Relaxed structures from a DFT study of interstitial Fe next to interstitial H in Si (Fd-3m)

They can include metastable forms, forms that only their symmetry keeps from distorting, and reference structures, such as a clean host or a free molecule. Many lattices were held, and may come from another functional. Learned potentials proposed many of the starting structures, and made any amorphous part.

A supercell with the defect (1 Fe, 1 H and 216 Si atoms, net moment 1 μB), relaxed in HSE06:
218
Lattice="16.3327 0 0 0 0 16.3327 0 -16.3327 0" pbc="T T T"
Si 0.682 -15.651 0.682
Si 6.122 -15.651 0.687
Si 11.566 -15.653 0.678
Si 3.405 -12.928 0.688
Si 8.843 -12.929 0.679
Si 14.293 -12.93 0.681
Si 0.682 -10.21 0.687
Si 6.125 -10.208 0.683
Si 11.568 -10.208 0.68
Si 3.405 -7.491 0.678
Si 8.847 -7.486 0.68
Si 14.29 -7.482 0.677
Si 0.68 -4.767 0.677
Si 6.125 -4.765 0.679
Si 11.569 -4.764 0.677
Si 3.403 -2.04 0.68
Si 8.852 -2.043 0.675
Si 14.288 -2.045 0.676
Si 10.203 -14.292 2.037
Si 15.653 -14.291 2.043
Si 7.484 -11.57 2.044
Si 12.929 -11.57 2.039
Si 4.763 -8.849 2.043
Si 10.207 -8.849 2.042
Si 15.651 -8.844 2.035
Si 2.041 -6.131 2.035
Si 7.484 -6.126 2.041
Si 12.929 -6.125 2.04
Si 4.763 -3.404 2.038
Si 10.208 -3.404 2.04
Si 15.647 -3.411 2.033
Si 2.042 -0.68 2.042
Si 7.491 -0.681 2.033
Si 12.923 -0.686 2.034
Si 4.759 -14.292 2.051
Si 2.041 -11.574 2.051
Si 8.842 -15.653 3.397
Si 14.286 -15.659 3.386
Si 3.392 -15.649 3.416
Si 0.685 -12.941 3.415
Si 6.124 -12.93 3.407
Si 11.563 -12.932 3.396
Si 3.403 -10.209 3.407
Si 8.846 -10.209 3.404
Si 14.289 -10.202 3.394
Si 0.68 -7.491 3.397
Si 6.124 -7.488 3.403
Si 11.567 -7.486 3.401
Si 3.402 -4.771 3.394
Si 8.847 -4.766 3.4
Si 14.288 -4.765 3.402
Si 0.674 -2.049 3.384
Si 6.134 -2.044 3.39
Si 11.567 -2.045 3.401
Si 12.916 -14.309 4.748
Si 15.654 -11.56 4.75
Si 2.025 -3.42 4.746
Si 4.777 -0.681 4.746
Si 15.645 -0.691 4.737
Si 2.035 -14.298 4.804
Si 7.487 -14.292 4.764
Si 4.764 -11.568 4.769
Si 10.207 -11.571 4.763
Si 2.041 -8.846 4.764
Si 7.485 -8.849 4.765
Si 12.927 -8.85 4.761
Si 4.763 -6.127 4.763
Si 10.206 -6.127 4.763
Si 15.648 -6.135 4.753
Si 7.485 -3.406 4.76
Si 12.927 -3.405 4.764
Si 10.197 -0.684 4.753
Si 0.666 -15.69 6.13
Si 6.126 -15.654 6.124
Si 11.548 -15.658 6.116
Si 3.406 -12.926 6.138
Si 8.847 -12.93 6.126
Si 14.265 -12.916 6.08
Si 0.679 -10.206 6.125
Si 6.125 -10.207 6.128
Si 11.566 -10.209 6.125
Si 3.403 -7.486 6.126
Si 8.847 -7.489 6.124
Si 14.289 -7.489 6.121
Si 0.676 -4.784 6.116
Si 6.129 -4.771 6.124
Si 11.566 -4.766 6.123
Si 3.43 -2.079 6.072
Si 8.844 -2.045 6.121
Si 14.289 -2.042 6.126
Si 4.78 -14.282 7.489
Si 10.208 -14.289 7.488
Si 15.591 -14.174 7.518
Si 2.05 -11.553 7.49
Si 7.491 -11.565 7.486
Si 12.927 -11.571 7.485
Si 4.767 -8.842 7.487
Si 10.207 -8.848 7.486
Si 15.652 -8.845 7.486
Si 2.044 -6.124 7.487
Si 7.488 -6.13 7.485
Si 12.924 -6.132 7.482
Si 4.769 -3.412 7.483
Si 10.199 -3.41 7.482
Si 15.65 -3.433 7.475
Si 2.178 -0.743 7.497
Si 7.488 -0.681 7.486
Si 12.897 -0.684 7.477
H 15.643 -0.672 7.524
Fe 0.191 -16.143 8.317
Si 8.848 -15.651 8.848
Si 14.23 -15.626 8.825
Si 8.847 -10.205 8.848
Si 14.291 -10.207 8.847
Si 0.682 -7.484 8.848
Si 6.125 -7.484 8.848
Si 11.566 -7.489 8.846
Si 8.843 -4.768 8.846
Si 14.288 -4.779 8.839
Si 0.709 -2.082 8.807
Si 6.126 -2.042 8.846
Si 11.551 -2.046 8.84
Si 3.45 -15.653 8.862
Si 0.678 -12.882 8.865
Si 6.136 -12.924 8.85
Si 11.571 -12.931 8.854
Si 3.408 -10.198 8.851
Si 3.398 -4.756 8.852
Si 2.031 -14.301 10.201
Si 7.491 -14.289 10.212
Si 12.934 -14.277 10.23
Si 4.764 -11.568 10.207
Si 10.208 -11.565 10.207
Si 15.651 -11.543 10.233
Si 2.044 -8.841 10.212
Si 7.484 -8.846 10.208
Si 12.93 -8.846 10.207
Si 4.764 -6.12 10.207
Si 10.206 -6.126 10.206
Si 15.654 -6.124 10.21
Si 2.047 -3.387 10.222
Si 7.486 -3.403 10.207
Si 12.922 -3.411 10.187
Si 4.788 -0.681 10.23
Si 10.208 -0.678 10.21
Si 15.655 -0.655 10.271
Si 0.688 -15.639 11.618
Si 6.141 -15.649 11.583
Si 11.566 -15.643 11.573
Si 3.4 -12.934 11.563
Si 8.851 -12.926 11.572
Si 14.297 -12.918 11.583
Si 0.684 -10.191 11.584
Si 6.125 -10.208 11.57
Si 11.57 -10.206 11.57
Si 3.406 -7.481 11.571
Si 8.846 -7.486 11.569
Si 14.293 -7.486 11.569
Si 0.689 -4.763 11.569
Si 6.125 -4.762 11.57
Si 11.568 -4.765 11.565
Si 14.28 -2.056 11.554
Si 3.412 -2.034 11.581
Si 8.847 -2.04 11.569
Si 4.763 -14.291 12.93
Si 10.205 -14.29 12.937
Si 2.042 -11.57 12.93
Si 7.486 -11.567 12.931
Si 12.93 -11.562 12.938
Si 4.765 -8.846 12.93
Si 10.208 -8.846 12.929
Si 15.651 -8.838 12.94
Si 2.043 -6.126 12.935
Si 7.486 -6.124 12.929
Si 12.93 -6.124 12.926
Si 4.769 -3.401 12.937
Si 10.209 -3.403 12.926
Si 15.657 -3.402 12.923
Si 7.494 -0.681 12.939
Si 12.933 -0.676 12.921
Si 15.652 -14.273 12.953
Si 2.056 -0.679 12.951
Si 8.847 -15.65 14.299
Si 14.291 -15.652 14.293
Si 3.412 -15.648 14.304
Si 0.685 -12.919 14.305
Si 6.123 -12.928 14.291
Si 11.569 -12.929 14.294
Si 3.405 -10.209 14.29
Si 8.848 -10.207 14.291
Si 14.292 -10.203 14.297
Si 0.683 -7.484 14.297
Si 6.126 -7.484 14.291
Si 11.569 -7.485 14.289
Si 3.404 -4.763 14.293
Si 8.848 -4.763 14.289
Si 14.291 -4.762 14.285
Si 0.68 -2.041 14.293
Si 6.129 -2.041 14.296
Si 11.572 -2.041 14.284
Si 10.207 -6.125 15.65
Si 15.652 -6.122 15.649
Si 12.929 -3.404 15.646
Si 10.212 -0.681 15.648
Si 2.045 -14.288 15.659
Si 7.48 -14.291 15.655
Si 12.929 -14.292 15.654
Si 4.764 -11.569 15.655
Si 10.207 -11.569 15.653
Si 15.652 -11.562 15.66
Si 2.042 -8.852 15.654
Si 7.486 -8.847 15.653
Si 12.928 -8.844 15.654
Si 4.764 -6.126 15.652
Si 2.041 -3.403 15.654
Si 7.489 -3.404 15.653
Si 4.769 -0.68 15.658
Si 15.652 -0.68 15.654
